Relaxed structures from a DFT study of the gas-phase oxidative addition Rh(acac)(CO) + CH3OH → RhH(CH3O)(acac)(CO); acac: acetylacetonate

They can include metastable forms and fragments. Learned potentials proposed many of the starting structures.

A free molecule (7 C, 11 H, 4 O and 1 Rh atoms, singlet), relaxed in ωB97X-D3(BJ):
23
pbc="F F F"
Rh 1.488 0.6 0.161
C -1.626 -2.265 -0.569
H -1.228 -3.079 0.056
H -2.721 -2.241 -0.487
H -1.339 -2.484 -1.609
C -0.985 -0.966 -0.148
O 0.29 -0.965 -0.227
C -1.791 0.094 0.289
H -2.869 -0.069 0.293
C -1.326 1.334 0.77
C -2.321 2.352 1.274
H -2.212 3.279 0.69
H -2.084 2.596 2.321
H -3.358 1.997 1.207
O -0.113 1.702 0.836
C 2.951 -1.639 -0.965
H 3.968 -2.033 -1.143
H 2.363 -2.423 -0.453
H 2.479 -1.464 -1.951
O 3.074 -0.462 -0.21
C 2.674 2.029 0.46
O 3.391 2.895 0.597
H 1.295 1.213 -1.19

The reactants' complex (7 C, 11 H, 4 O and 1 Rh atoms, singlet), relaxed in ωB97X-D3(BJ):
23
pbc="F F F"
Rh 1.262 0.601 0.129
C -2.347 1.713 2.133
H -3.401 1.447 1.981
H -2.227 2.803 2.041
H -2.043 1.435 3.153
C -1.428 1.032 1.144
O -0.204 1.332 1.28
C -1.987 0.151 0.189
H -3.069 0.018 0.222
C -1.289 -0.564 -0.792
C -2.045 -1.463 -1.74
H -3.126 -1.468 -1.545
H -1.865 -1.128 -2.774
H -1.655 -2.489 -1.654
O -0.025 -0.53 -0.972
C 2.513 1.58 1.041
O 3.306 2.19 1.605
C 3.575 -1.228 -0.713
H 3.095 -1.987 -0.078
H 4.278 -0.641 -0.108
H 4.119 -1.708 -1.542
O 2.609 -0.305 -1.237
H 1.953 -0.791 -1.764
